Relaxed structures: Fm-3m Pt(100) on C2/m NbAs2(20-1)

9 cells of Pt(100) on 3 of NbAs2(20-1), with [02-1] along [132]; the film is strained by +3.5% and −2.9% in the plane and −0.2% along its normal. The learned potential PET-MAD placed the film on the substrate, for up to three pairs of terminations. DFT then relaxed up to 6 Å on each side of the interface, with the rest of the substrate held and the rest of the film rigid, and the same atoms of each slab alone.

The interface (As36Nb18Pt54), relaxed in r2SCAN+rVV10:
108
Lattice="-5.1067 -6.8586 0 5.1067 -6.8586 0 0 0 38.4" pbc="T T F"
As -3.401 -7.531 7.443
As 0.003 -7.531 7.443
As 3.408 -7.531 7.443
As 0.004 -11.342 7.64
As -1.698 -4.484 7.64
As 1.706 -4.484 7.64
Nb -1.702 -9.426 8.239
Nb 1.702 -9.426 8.239
Nb 0 -2.567 8.239
Nb 0.001 -13.441 9.328
Nb -1.701 -6.582 9.328
Nb 1.703 -6.582 9.328
As -3.405 -4.616 9.9
As 0 -4.616 9.9
As 3.404 -4.616 9.9
As -3.402 -8.582 10.149
As 0.002 -8.582 10.149
As 3.407 -8.582 10.149
As -1.702 -6.867 12.031
As 1.702 -6.867 12.031
As 0 -0.009 12.031
As -1.702 -10.802 12.253
As 1.702 -10.802 12.253
As 0 -3.943 12.253
Nb -3.405 -8.842 12.853
Nb 0 -8.842 12.853
Nb 3.405 -8.842 12.853
Nb -3.405 -6.012 13.953
Nb 0 -6.012 13.953
Nb 3.405 -6.012 13.953
As 0 -10.911 14.552
As -1.702 -4.052 14.552
As 1.702 -4.052 14.552
As -1.702 -7.967 14.777
As 1.703 -7.973 14.762
As -0.001 -1.111 14.769
As -3.405 -6.284 16.685
As -0.007 -6.27 16.662
As 3.402 -6.228 16.731
As 0.005 -10.232 16.911
As 1.716 -3.367 16.928
As -1.7 -3.346 16.874
Nb 1.701 -8.236 17.45
Nb -1.7 -8.273 17.48
Nb -0.016 -1.371 17.466
Nb -1.67 -5.393 18.589
Nb 0.042 -12.248 18.658
Nb 1.706 -5.426 18.669
As 1.801 -10.263 19.187
As 0.071 -3.466 19.167
As -3.432 -7.408 19.324
As -0.015 -7.366 19.28
As 3.408 -7.499 19.449
As -1.626 -10.28 19.483
Pt 0.377 -10.733 21.124
Pt 3.342 -5.547 21.071
Pt 1.603 -3.233 21.113
Pt 2.71 -9.156 21.206
Pt -1.297 -8.411 21.169
Pt -2.946 -6.051 21.222
Pt -0.747 -4.594 21.219
Pt 0.021 -0.924 21.27
Pt 1.009 -6.844 21.377
Pt 0.153 -12.62 23.222
Pt -1.554 -10.405 23.157
Pt 0.697 -8.844 23.229
Pt -3.222 -8.121 23.216
Pt 3.012 -7.3 23.223
Pt -1.025 -6.504 23.218
Pt -2.722 -4.206 23.203
Pt 1.277 -4.982 23.274
Pt -0.4 -2.741 23.255
Pt 0.42 -10.723 25.179
Pt 2.685 -9.187 25.18
Pt -1.28 -8.454 25.159
Pt 0.976 -6.916 25.176
Pt -2.985 -6.162 25.164
Pt 3.27 -5.401 25.179
Pt -0.734 -4.622 25.188
Pt 1.573 -3.112 25.2
Pt -0.134 -0.819 25.18
Pt 0.136 -12.63 27.113
Pt -1.567 -10.344 27.113
Pt 0.703 -8.82 27.113
Pt -3.269 -8.058 27.113
Pt 2.973 -7.296 27.113
Pt -0.999 -6.534 27.113
Pt 1.27 -5.009 27.113
Pt -2.702 -4.247 27.113
Pt -0.432 -2.723 27.113
Pt 0.418 -10.724 29.068
Pt 2.688 -9.2 29.068
Pt -1.284 -8.438 29.068
Pt 0.985 -6.914 29.068
Pt -2.987 -6.152 29.068
Pt 3.255 -5.39 29.068
Pt -0.717 -4.628 29.068
Pt 1.553 -3.104 29.068
Pt -0.15 -0.818 29.068
Pt 0.132 -12.628 30.975
Pt -1.571 -10.342 30.975
Pt 0.699 -8.818 30.975
Pt -3.273 -8.056 30.975
Pt 2.969 -7.294 30.975
Pt -1.003 -6.532 30.975
Pt 1.266 -5.008 30.975
Pt -2.705 -4.245 30.975
Pt -0.436 -2.721 30.975

The strained slab of Fm-3m Pt(100) alone (Pt54), relaxed in r2SCAN+rVV10:
54
Lattice="-5.1067 -6.8586 0 5.1067 -6.8586 0 0 0 23.04" pbc="T T F"
Pt 0.438 -10.704 6.711
Pt 2.708 -9.179 6.711
Pt -1.264 -8.418 6.711
Pt 1.005 -6.893 6.711
Pt -2.966 -6.132 6.711
Pt 3.275 -5.369 6.711
Pt -0.698 -4.606 6.711
Pt 1.573 -3.082 6.711
Pt -0.13 -0.796 6.711
Pt 0.156 -12.609 8.617
Pt -1.546 -10.323 8.618
Pt 0.724 -8.799 8.618
Pt -3.248 -8.036 8.618
Pt 2.993 -7.274 8.617
Pt -0.979 -6.512 8.618
Pt 1.291 -4.988 8.617
Pt -2.681 -4.226 8.618
Pt -0.412 -2.702 8.617
Pt 0.443 -10.704 10.558
Pt 2.713 -9.18 10.558
Pt -1.259 -8.418 10.558
Pt 1.011 -6.894 10.557
Pt -2.961 -6.132 10.558
Pt 3.28 -5.369 10.558
Pt -0.691 -4.607 10.558
Pt 1.578 -3.083 10.558
Pt -0.124 -0.797 10.558
Pt 0.163 -12.61 12.496
Pt -1.54 -10.323 12.496
Pt 0.73 -8.799 12.496
Pt -3.242 -8.037 12.496
Pt 3 -7.275 12.496
Pt -0.972 -6.513 12.496
Pt 1.297 -4.989 12.496
Pt -2.675 -4.227 12.496
Pt -0.405 -2.703 12.496
Pt 0.445 -10.704 14.451
Pt 2.714 -9.18 14.451
Pt -1.257 -8.418 14.451
Pt 1.012 -6.894 14.451
Pt -2.96 -6.131 14.451
Pt 3.282 -5.369 14.451
Pt -0.69 -4.607 14.451
Pt 1.58 -3.083 14.451
Pt -0.123 -0.797 14.451
Pt 0.159 -12.608 16.358
Pt -1.544 -10.321 16.358
Pt 0.726 -8.797 16.358
Pt -3.246 -8.035 16.358
Pt 2.996 -7.273 16.358
Pt -0.976 -6.511 16.358
Pt 1.294 -4.987 16.358
Pt -2.679 -4.225 16.358
Pt -0.409 -2.701 16.358
